Relaxed point defects in MgCaPb2O6 (R-3)

Each is one defect in a periodic cell, named by the atoms that it adds and removes. Nearby atoms may have rearranged, and its site needn't be the most stable one. Unless it was free, the lattice is the bulk crystal's, which may come from another functional.

One O vacancy (Ca8Mg8O47Pb16), relaxed in r2SCAN:
79
Lattice="11.1526 0 0 -16.7289 9.6585 0 5.5763 -3.2195 9.9061" pbc="T T T"
Ca 2.762 1.615 0.407
Ca -2.748 1.664 0.401
Ca 0.008 6.403 0.37
Ca -5.528 6.431 0.47
O -12.189 8.199 1.214
O 1.862 -0.213 1.29
O 7.573 -0.216 1.334
O -0.693 1.731 1.343
O 1.605 3.345 1.343
O -0.938 4.539 1.318
O 4.8 1.742 1.429
O -3.981 3.325 1.386
O -6.499 4.563 1.38
O -9.113 6.617 1.385
O -6.746 8.11 1.364
O -3.48 6.668 1.457
Pb 5.685 -0.037 2.154
Pb 11.183 -0.04 2.258
Pb 2.759 4.836 2.279
Pb -2.804 4.866 2.295
Pb -0.045 3.21 2.89
Pb 5.552 3.215 2.939
Pb -8.329 8.047 2.927
Pb -13.86 8.155 3.118
O 9.447 0.052 3.787
O 6.326 1.349 3.803
O 0.859 1.466 3.805
O -2.008 3.296 3.769
O 3.569 3.367 3.811
O -4.508 4.831 3.827
O 1.097 4.836 3.797
O -1.91 6.11 3.837
O -7.532 6.254 3.822
O -10.381 8.225 3.777
O -4.9 8.205 3.806
Mg 8.369 1.594 4.62
Mg -0.03 6.402 4.602
Mg -5.592 6.451 4.619
Mg 2.607 1.838 4.751
Mg 11.133 -0.024 5.244
Mg -2.773 4.811 5.263
Mg -8.378 4.878 5.29
Mg 5.728 -0.015 5.367
O 4.744 -1.721 6.042
O 4.431 1.545 6.019
O 10.344 -1.766 6.128
O 1.943 0.202 6.066
O 7.572 0.164 6.099
O -1.091 1.581 6.129
O -3.603 3.038 6.069
O -6.449 5.004 6.105
O -0.861 4.986 6.14
O -9.496 6.437 6.084
O -3.902 6.419 6.092
O 1.973 3.136 6.165
Pb 5.57 3.208 6.938
Pb 2.786 -1.608 6.968
Pb 8.396 -1.627 7.006
Pb -0.007 3.217 7.04
Pb -2.778 1.608 7.631
Pb 2.799 1.603 7.647
Pb -11.141 6.433 7.617
Pb -5.559 6.416 7.641
O 6.743 -1.693 8.494
O 12.324 -1.708 8.546
O 3.533 -0.162 8.515
O 6.454 1.832 8.48
O 3.967 3.121 8.511
O -4.797 4.64 8.489
O -1.874 6.715 8.52
O 9.083 -0.152 8.558
O 0.922 1.852 8.576
O -1.616 3.088 8.586
O 0.719 4.674 8.568
O -7.451 6.69 8.55
Ca 5.588 -0.014 9.49
Ca 11.137 -0.005 9.514
Ca -2.751 4.838 9.496
Ca -8.356 4.839 9.574
